Relaxed structures from a DFT study of the reaction N-H* + Ru(EtCp)2 → N-Ru(EtCp)* + EtCpH (first ligand exchange) on β-Si3N4(0001) with 6.0 NH2 and 6.0 NH per nm²

They can include metastable forms and reference structures, such as a clean host or a free molecule. Learned potentials proposed many of the starting structures, and made any amorphous part.

A slab (C7H53N69RuSi45), relaxed in r2SCAN+rVV10 with the first 60 atoms held:
175
Lattice="13.1581 0 0 -6.5791 11.3953 0 0 0 30" pbc="T T F"
H 10.907 0.976 6
H 6.859 1.361 6
H 1.971 1.461 6
H 4.328 4.775 6
H 0.28 5.159 6
H 8.55 5.26 6
H -2.251 8.573 6
H 6.859 8.958 6
H 1.971 9.058 6
H 4.546 1.866 6.36
H -0.657 2.727 6.36
H 9.269 3.005 6.359
H -2.033 5.664 6.36
H 5.922 6.525 6.36
H 2.689 6.803 6.359
H 4.546 9.463 6.36
H -0.657 10.323 6.36
H -3.89 10.602 6.359
N 8.772 0 7.197
Si 10.487 0.212 7.197
Si 7.731 1.379 7.197
Si 1.52 2.207 7.197
N -0.203 2.392 7.197
N 4.609 2.426 7.197
N 8.752 2.779 7.197
N 2.193 3.798 7.197
Si 3.908 4.011 7.197
Si 1.152 5.177 7.197
Si 8.099 6.006 7.197
N -1.97 6.225 7.197
N 6.376 6.191 7.197
N 2.173 6.577 7.197
N -4.386 7.597 7.197
Si -2.672 7.809 7.197
Si 7.731 8.975 7.197
Si 1.52 9.804 7.197
N -0.203 9.989 7.197
N 4.609 10.023 7.197
N -4.406 10.375 7.197
N 4.386 0 8.649
N 10.985 1.02 8.649
N 1.97 1.372 8.649
N 6.783 1.406 8.649
Si 5.059 1.591 8.649
Si -1.152 2.42 8.649
Si 9.251 3.586 8.649
N -2.193 3.799 8.649
N 4.406 4.818 8.649
N 0.203 5.205 8.649
N 8.549 5.171 8.649
Si -1.52 5.389 8.649
Si 5.427 6.218 8.649
Si 2.672 7.384 8.649
N 4.386 7.597 8.649
N -2.173 8.617 8.649
N 1.97 8.969 8.649
N 6.782 9.003 8.649
Si 5.059 9.188 8.649
Si -1.152 10.017 8.649
Si -3.908 11.183 8.649
N 8.769 0.003 10.099
Si 10.488 0.208 10.104
Si 7.738 1.394 10.096
Si 1.505 2.206 10.104
N -0.219 2.395 10.099
N 4.601 2.407 10.092
N 8.762 2.796 10.098
N 2.188 3.798 10.13
Si 3.907 3.996 10.098
Si 1.156 5.187 10.103
Si 8.089 6.008 10.101
N -1.96 6.213 10.096
N 6.363 6.184 10.094
N 2.18 6.586 10.093
N -4.381 7.598 10.129
Si -2.661 7.799 10.105
Si 7.742 8.986 10.1
Si 1.509 9.809 10.092
N -0.219 9.985 10.104
N 4.611 10.011 10.091
N -4.396 10.39 10.098
N 6.781 1.444 11.537
N 1.966 8.968 11.54
N 6.794 8.997 11.55
Si 5.072 9.165 11.532
N 10.979 1.016 11.556
N 1.954 1.379 11.562
Si 5.067 1.59 11.556
Si -1.165 2.404 11.563
Si 9.252 3.608 11.559
N 4.404 4.793 11.555
N 0.215 5.224 11.56
N 8.535 5.181 11.557
Si -1.504 5.389 11.56
Si 5.415 6.192 11.551
Si 2.666 7.391 11.554
N 4.386 7.578 11.639
N -2.168 8.598 11.566
Si -1.149 9.994 11.58
Si -3.907 11.2 11.561
N -2.189 3.803 11.656
N -2.183 11.388 11.669
N 4.562 2.453 12.943
N 8.736 2.758 12.95
N 6.417 6.205 12.938
N -2.022 6.255 12.942
N 4.55 10.041 12.883
N -4.418 10.328 12.939
N 8.756 0.04 12.993
Si 10.477 0.22 13.028
Si 7.716 1.387 12.988
Si 1.523 2.205 13.029
N -0.178 2.388 12.961
Si 3.886 4.019 13.017
Si 1.136 5.171 13.027
Si 8.113 6.004 13.021
N 2.164 6.543 12.955
Si -2.692 7.824 13.026
Si 7.719 8.963 13.011
Si 1.576 9.851 12.971
N -0.135 9.969 12.981
N 2.18 3.801 13.181
N 8.758 7.597 13.187
H 4.157 1.818 13.63
H -2.426 5.618 13.628
H 2.923 6.464 13.63
H 6.045 6.847 13.633
H -3.671 10.287 13.632
H -0.446 10.695 13.631
H 9.46 2.713 13.663
H -0.521 3.046 13.659
H 4.699 9.548 13.751
N 6.749 1.245 14.413
N 2.106 1.387 14.437
N 4.325 4.929 14.428
N 0.133 5.09 14.433
N 8.668 5.186 14.439
H 2.97 8.586 14.413
N -2.273 8.731 14.435
N 6.727 8.945 14.446
N 2.217 9.256 14.523
H 1.772 0.446 14.592
N 10.721 0.752 14.62
H 6.099 1.988 14.623
H 8.35 4.24 14.588
H 5.313 5.085 14.572
H -0.518 5.849 14.576
H -1.302 8.969 14.573
H 6.328 9.835 14.722
H 11.509 1.309 14.92
H 1.515 8.768 15.071
H 7.294 0.974 15.228
H 7.219 8.554 15.239
H 2.039 1.935 15.284
H 3.886 4.592 15.275
H 0.635 4.873 15.284
H 8.636 5.729 15.29
H -2.715 8.427 15.29
Ru 3.034 11.058 15.932
H 12.872 0.05 16.304
H 5.521 9.219 17.281
C 6.494 11.149 17.336
H -5.665 10.711 17.382
H 8.087 1.473 17.538
H 0.682 10.304 17.524
C 8.731 0.606 17.586
C 1.708 10.634 17.594
C 10.162 0.632 17.705
H 2.881 8.727 17.652
C 2.864 9.808 17.659
C 4.035 10.656 17.706
H 10.778 1.517 17.763
C 5.441 10.164 17.83
H -0.077 0.66 17.945
H 5.635 9.922 18.883

A slab (C7H53N69RuSi45), relaxed in r2SCAN+rVV10 with the first 60 atoms held:
175
Lattice="13.1581 0 0 -6.5791 11.3953 0 0 0 30" pbc="T T F"
H 10.907 0.976 6
H 6.859 1.361 6
H 1.971 1.461 6
H 4.328 4.775 6
H 0.28 5.159 6
H 8.55 5.26 6
H -2.251 8.573 6
H 6.859 8.958 6
H 1.971 9.058 6
H 4.546 1.866 6.36
H -0.657 2.727 6.36
H 9.269 3.005 6.359
H -2.033 5.664 6.36
H 5.922 6.525 6.36
H 2.689 6.803 6.359
H 4.546 9.463 6.36
H -0.657 10.323 6.36
H -3.89 10.602 6.359
N 8.772 0 7.197
Si 10.487 0.212 7.197
Si 7.731 1.379 7.197
Si 1.52 2.207 7.197
N -0.203 2.392 7.197
N 4.609 2.426 7.197
N 8.752 2.779 7.197
N 2.193 3.798 7.197
Si 3.908 4.011 7.197
Si 1.152 5.177 7.197
Si 8.099 6.006 7.197
N -1.97 6.225 7.197
N 6.376 6.191 7.197
N 2.173 6.577 7.197
N -4.386 7.597 7.197
Si -2.672 7.809 7.197
Si 7.731 8.975 7.197
Si 1.52 9.804 7.197
N -0.203 9.989 7.197
N 4.609 10.023 7.197
N -4.406 10.375 7.197
N 4.386 0 8.649
N 10.985 1.02 8.649
N 1.97 1.372 8.649
N 6.783 1.406 8.649
Si 5.059 1.591 8.649
Si -1.152 2.42 8.649
Si 9.251 3.586 8.649
N -2.193 3.799 8.649
N 4.406 4.818 8.649
N 0.203 5.205 8.649
N 8.549 5.171 8.649
Si -1.52 5.389 8.649
Si 5.427 6.218 8.649
Si 2.672 7.384 8.649
N 4.386 7.597 8.649
N -2.173 8.617 8.649
N 1.97 8.969 8.649
N 6.782 9.003 8.649
Si 5.059 9.188 8.649
Si -1.152 10.017 8.649
Si -3.908 11.183 8.649
Si 10.494 0.2 10.103
Si 7.737 1.393 10.109
Si 1.506 2.208 10.101
N -0.221 2.388 10.093
N 4.629 2.415 10.097
N 8.757 2.793 10.095
N 2.195 3.798 10.132
Si 3.917 3.999 10.103
Si 1.16 5.189 10.102
Si 8.085 6.004 10.104
N -1.963 6.211 10.094
N 6.36 6.192 10.095
N 2.182 6.591 10.094
N 8.771 7.595 10.132
Si -2.667 7.796 10.101
Si 7.739 8.987 10.102
Si 1.504 9.807 10.097
N -0.219 9.99 10.09
N 4.62 10.012 10.094
N -4.399 10.39 10.095
N 8.772 0.001 10.153
N 1.96 8.98 11.541
Si -1.17 10.008 11.546
N 4.384 0.003 11.646
N 10.979 1.004 11.557
N 1.955 1.379 11.554
N 6.806 1.406 11.573
Si 5.081 1.587 11.561
Si -1.166 2.412 11.553
Si 9.244 3.598 11.56
N 10.963 3.8 11.648
N 4.412 4.807 11.555
N 0.217 5.223 11.555
N 8.528 5.171 11.56
Si -1.504 5.387 11.556
Si 5.418 6.21 11.557
Si 2.671 7.404 11.554
N -2.172 8.601 11.553
N 6.797 9.018 11.558
Si 5.079 9.187 11.555
Si -3.913 11.202 11.556
N 4.389 7.602 11.652
N -0.143 2.444 12.918
N 4.555 2.461 12.929
N 8.764 2.704 12.938
N 6.424 6.223 12.938
N -2.016 6.254 12.936
N 2.173 6.533 12.934
N -0.157 10.021 12.913
N 4.564 10.059 12.934
N -4.405 10.325 12.939
Si 10.498 0.243 13.038
Si 1.546 2.22 13.014
Si 3.899 4.036 13.02
Si 1.145 5.171 13.02
Si 8.118 6.009 13.023
Si -2.678 7.827 13.021
Si 7.725 8.962 13.022
Si 1.524 9.765 13.019
Si 7.711 1.365 13.059
N 2.196 3.81 13.185
N -4.384 7.6 13.189
N 2.199 11.374 13.347
H 4.159 1.829 13.624
H 9.525 2.667 13.619
H -0.488 3.116 13.603
H -2.423 5.621 13.624
H 2.917 6.505 13.631
H 6.08 6.894 13.623
H 4.188 9.428 13.638
H -3.65 10.288 13.623
H -0.506 10.659 13.626
N 10.979 1.202 14.38
N 6.677 1.328 14.427
N 2.093 1.386 14.425
N 4.342 4.934 14.428
N 0.147 5.102 14.429
N 8.677 5.17 14.426
N -2.23 8.728 14.427
N 6.722 8.895 14.431
H 11.967 1.393 14.471
N 2.01 9.023 14.471
H 1.778 0.436 14.56
H 6.024 2.082 14.569
H 8.371 4.217 14.56
H 5.32 5.137 14.573
H -0.51 5.855 14.573
H -1.249 8.913 14.583
H 6.073 9.653 14.588
H 1.784 8.061 14.681
H 10.568 0.87 15.247
H 7.125 1.01 15.28
H 2.035 1.922 15.279
H 3.891 4.638 15.282
H 0.644 4.879 15.281
H 8.631 5.7 15.285
H -2.684 8.423 15.278
H 7.212 8.649 15.28
Ru 2.252 10.492 15.71
H 3.966 7.784 15.899
C 4.127 7.674 16.972
H 4.985 7.014 17.123
H 8.454 1.674 17.175
H 5.256 9.497 17.171
C 9.955 0.029 17.328
H 10.9 0.55 17.265
C 8.667 0.623 17.305
H 3.25 7.181 17.398
C 1.124 10.969 17.435
H 0.05 11.095 17.446
C 3.233 9.996 17.498
C 4.371 9.033 17.619
C 1.828 9.721 17.601
H 1.372 8.754 17.757
H 4.601 8.9 18.684

A slab (C7H53N69RuSi45), relaxed in r2SCAN+rVV10 with the first 60 atoms held:
175
Lattice="13.1581 0 0 -6.5791 11.3953 0 0 0 30" pbc="T T F"
H 10.907 0.976 6
H 6.859 1.361 6
H 1.971 1.461 6
H 4.328 4.775 6
H 0.28 5.159 6
H 8.55 5.26 6
H -2.251 8.573 6
H 6.859 8.958 6
H 1.971 9.058 6
H 4.546 1.866 6.36
H -0.657 2.727 6.36
H 9.268 3.005 6.359
H -2.033 5.664 6.36
H 5.922 6.525 6.36
H 2.69 6.803 6.359
H 4.546 9.463 6.36
H -0.657 10.323 6.36
H -3.89 10.602 6.359
N 8.772 0 7.197
Si 10.487 0.212 7.197
Si 7.731 1.378 7.197
Si 1.52 2.207 7.197
N -0.203 2.392 7.197
N 4.609 2.426 7.197
N 8.752 2.779 7.197
N 2.193 3.798 7.197
Si 3.908 4.011 7.197
Si 1.152 5.177 7.197
Si 8.099 6.006 7.197
N -1.97 6.225 7.197
N 6.376 6.19 7.197
N 2.173 6.577 7.197
N -4.386 7.597 7.197
Si -2.672 7.809 7.197
Si 7.731 8.975 7.197
Si 1.52 9.804 7.197
N -0.203 9.989 7.197
N 4.609 10.023 7.197
N -4.406 10.375 7.197
N 4.386 0 8.649
N 10.985 1.02 8.649
N 1.97 1.372 8.649
N 6.782 1.406 8.649
Si 5.059 1.591 8.649
Si -1.152 2.42 8.649
Si 9.251 3.586 8.649
N -2.193 3.798 8.649
N 4.406 4.818 8.649
N 0.203 5.205 8.649
N 8.549 5.171 8.649
Si -1.52 5.39 8.649
Si 5.427 6.218 8.649
Si 2.672 7.384 8.649
N 4.386 7.597 8.649
N -2.173 8.617 8.649
N 1.97 8.969 8.649
N 6.782 9.003 8.649
Si 5.059 9.188 8.649
Si -1.152 10.017 8.649
Si -3.908 11.183 8.649
Si 10.494 0.201 10.103
Si 7.737 1.393 10.109
Si 1.505 2.209 10.102
N -0.221 2.388 10.093
N 4.629 2.415 10.098
N 8.757 2.794 10.095
N 2.194 3.798 10.131
Si 3.917 3.999 10.104
Si 1.16 5.19 10.103
Si 8.084 6.004 10.104
N -1.963 6.212 10.094
N 6.36 6.192 10.095
N 2.182 6.591 10.095
N 8.771 7.595 10.132
Si -2.667 7.797 10.101
Si 7.738 8.987 10.103
Si 1.504 9.807 10.097
N -0.219 9.99 10.09
N 4.619 10.012 10.095
N -4.399 10.39 10.095
N 8.772 0.002 10.153
N 1.96 8.98 11.542
Si -1.17 10.008 11.546
N 4.384 0.003 11.646
N 10.98 1.004 11.557
N 1.954 1.379 11.555
N 6.806 1.406 11.573
Si 5.081 1.587 11.561
Si -1.166 2.412 11.554
Si 9.244 3.598 11.56
N 10.963 3.8 11.647
N 4.411 4.808 11.555
N 0.216 5.224 11.556
N 8.528 5.171 11.56
Si -1.504 5.387 11.556
Si 5.418 6.211 11.557
Si 2.671 7.404 11.554
N -2.173 8.601 11.554
N 6.797 9.018 11.558
Si 5.078 9.187 11.555
Si -3.913 11.202 11.556
N 4.389 7.602 11.652
N -0.143 2.447 12.918
N 4.553 2.461 12.929
N 8.766 2.703 12.938
N 6.424 6.223 12.938
N -2.017 6.254 12.936
N 2.173 6.534 12.935
N -0.157 10.021 12.913
N 4.563 10.059 12.934
N -4.405 10.325 12.94
Si 10.498 0.243 13.039
Si 1.546 2.221 13.014
Si 3.898 4.036 13.02
Si 1.145 5.172 13.02
Si 8.118 6.009 13.023
Si -2.678 7.827 13.021
Si 7.724 8.962 13.023
Si 1.523 9.765 13.021
Si 7.711 1.365 13.059
N 2.196 3.811 13.185
N -4.384 7.6 13.19
N 2.199 11.374 13.348
H 4.155 1.83 13.623
H 9.526 2.666 13.618
H -0.487 3.121 13.601
H -2.425 5.621 13.624
H 2.916 6.507 13.632
H 6.079 6.894 13.623
H 4.191 9.428 13.64
H -3.649 10.286 13.622
H -0.507 10.659 13.627
N 10.981 1.204 14.379
N 6.675 1.332 14.425
N 2.093 1.386 14.424
N 4.342 4.934 14.428
N 0.146 5.103 14.43
N 8.676 5.17 14.426
N -2.231 8.728 14.428
N 6.722 8.895 14.432
H 11.968 1.4 14.463
N 2.006 9.025 14.474
H 1.78 0.434 14.555
H 6.018 2.085 14.558
H 8.37 4.216 14.557
H 5.321 5.135 14.574
H -0.512 5.856 14.571
H -1.25 8.913 14.585
H 6.074 9.655 14.588
H 1.774 8.065 14.688
H 10.576 0.873 15.248
H 7.118 1.019 15.281
H 2.03 1.919 15.28
H 3.891 4.637 15.282
H 0.644 4.884 15.282
H 8.626 5.698 15.285
H -2.686 8.424 15.277
H 7.215 8.654 15.281
Ru 2.252 10.501 15.706
H 3.806 7.675 15.995
H 8.573 1.722 17.122
C 3.952 7.597 17.074
H 5.176 9.363 17.206
C 9.982 0.001 17.319
H 10.955 0.468 17.254
C 8.728 0.664 17.276
H 4.769 6.897 17.258
C 1.129 11.066 17.411
H 0.064 11.248 17.412
H 3.045 7.172 17.51
C 3.183 9.981 17.515
C 1.764 9.784 17.605
C 4.268 8.964 17.67
H 1.254 8.846 17.771
H 4.492 8.859 18.74

A slab (C7H53N69RuSi45), relaxed in r2SCAN+rVV10 with the first 60 atoms held:
175
Lattice="13.1581 0 0 -6.5791 11.3953 0 0 0 30" pbc="T T F"
H 10.907 0.976 6
H 6.859 1.361 6
H 1.971 1.461 6
H 4.328 4.775 6
H 0.28 5.159 6
H 8.55 5.26 6
H -2.251 8.573 6
H 6.859 8.958 6
H 1.971 9.058 6
H 4.546 1.866 6.36
H -0.657 2.727 6.36
H 9.268 3.005 6.359
H -2.033 5.664 6.36
H 5.922 6.525 6.36
H 2.69 6.803 6.359
H 4.546 9.463 6.36
H -0.657 10.323 6.36
H -3.89 10.602 6.359
N 8.772 0 7.197
Si 10.487 0.212 7.197
Si 7.731 1.378 7.197
Si 1.52 2.207 7.197
N -0.203 2.392 7.197
N 4.609 2.426 7.197
N 8.752 2.779 7.197
N 2.193 3.798 7.197
Si 3.908 4.011 7.197
Si 1.152 5.177 7.197
Si 8.099 6.006 7.197
N -1.97 6.225 7.197
N 6.376 6.19 7.197
N 2.173 6.577 7.197
N -4.386 7.597 7.197
Si -2.672 7.809 7.197
Si 7.731 8.975 7.197
Si 1.52 9.804 7.197
N -0.203 9.989 7.197
N 4.609 10.023 7.197
N -4.406 10.375 7.197
N 4.386 0 8.649
N 10.985 1.02 8.649
N 1.97 1.372 8.649
N 6.782 1.406 8.649
Si 5.059 1.591 8.649
Si -1.152 2.42 8.649
Si 9.251 3.586 8.649
N -2.193 3.798 8.649
N 4.406 4.818 8.649
N 0.203 5.205 8.649
N 8.549 5.171 8.649
Si -1.52 5.39 8.649
Si 5.427 6.218 8.649
Si 2.672 7.384 8.649
N 4.386 7.597 8.649
N -2.173 8.617 8.649
N 1.97 8.969 8.649
N 6.782 9.003 8.649
Si 5.059 9.188 8.649
Si -1.152 10.017 8.649
Si -3.908 11.183 8.649
Si 10.494 0.2 10.104
Si 7.737 1.393 10.108
Si 1.505 2.208 10.102
N -0.221 2.387 10.094
N 4.628 2.415 10.097
N 8.758 2.793 10.095
N 2.194 3.798 10.131
Si 3.916 3.999 10.103
Si 1.16 5.19 10.103
Si 8.085 6.004 10.104
N -1.963 6.212 10.094
N 6.36 6.192 10.095
N 2.182 6.591 10.095
N 8.771 7.596 10.133
Si -2.667 7.797 10.101
Si 7.738 8.987 10.103
Si 1.504 9.807 10.098
N -0.219 9.99 10.09
N 4.619 10.012 10.095
N -4.399 10.39 10.095
N 8.772 0.002 10.153
N 1.959 8.979 11.544
Si -1.17 10.007 11.546
N 4.385 0.003 11.644
N 10.978 1.003 11.56
N 1.954 1.379 11.555
N 6.806 1.408 11.57
Si 5.081 1.586 11.56
Si -1.166 2.411 11.555
Si 9.245 3.598 11.559
N -2.195 3.8 11.647
N 4.411 4.808 11.554
N 0.217 5.224 11.556
N 8.528 5.171 11.56
Si -1.503 5.387 11.556
Si 5.418 6.211 11.557
Si 2.671 7.404 11.555
N -2.172 8.601 11.554
N 6.797 9.019 11.559
Si 5.078 9.187 11.556
Si -3.913 11.201 11.556
N 4.389 7.602 11.65
N -0.144 2.443 12.92
N 4.55 2.461 12.925
N 8.767 2.703 12.935
N 6.424 6.223 12.937
N -2.017 6.253 12.936
N 2.173 6.534 12.936
N -0.157 10.02 12.914
N 4.56 10.057 12.935
N -4.403 10.324 12.939
Si 10.496 0.241 13.043
Si 1.545 2.22 13.014
Si 3.897 4.036 13.018
Si 1.144 5.173 13.021
Si 8.119 6.009 13.022
Si -2.678 7.826 13.021
Si 7.725 8.963 13.024
Si 1.523 9.763 13.024
Si 7.709 1.367 13.056
N 2.194 3.811 13.185
N -4.384 7.6 13.19
N 2.194 11.375 13.35
H 4.158 1.829 13.622
H 9.526 2.668 13.618
H -0.49 3.115 13.605
H -2.42 5.621 13.626
H 2.914 6.51 13.634
H 6.08 6.895 13.622
H 4.189 9.426 13.642
H -3.648 10.286 13.623
H -0.508 10.658 13.626
N 10.983 1.194 14.388
N 6.671 1.344 14.417
N 2.092 1.385 14.425
N 4.345 4.928 14.429
N 0.145 5.102 14.431
N 8.676 5.168 14.425
N -2.225 8.724 14.429
N 6.723 8.896 14.432
H 11.971 1.385 14.478
N 2.009 9.03 14.481
H 1.778 0.434 14.555
H 6.023 2.103 14.554
H 8.366 4.216 14.556
H 5.325 5.127 14.566
H -0.507 5.859 14.579
H -1.242 8.905 14.576
H 6.068 9.648 14.588
H 1.798 8.065 14.697
H 10.564 0.883 15.257
H 7.101 1.009 15.27
H 2.024 1.918 15.281
H 3.908 4.61 15.282
H 0.643 4.874 15.28
H 8.621 5.697 15.284
H -2.668 8.409 15.282
H 7.214 8.654 15.281
Ru 2.228 10.52 15.702
H 9.203 1.749 17.079
H -0.507 9.241 17.188
C 7.784 0.037 17.343
H 6.812 0.51 17.307
C 9.045 0.695 17.254
H 4.545 11.269 17.303
C 3.479 11.095 17.351
H 0.723 8.02 17.462
C 2.844 9.817 17.572
C 1.426 10.018 17.562
H 3.35 8.872 17.715
C 0.365 8.996 17.803
C -0.041 8.921 19.276
H -0.819 8.172 19.433
H -0.42 9.884 19.622
H 0.814 8.658 19.901
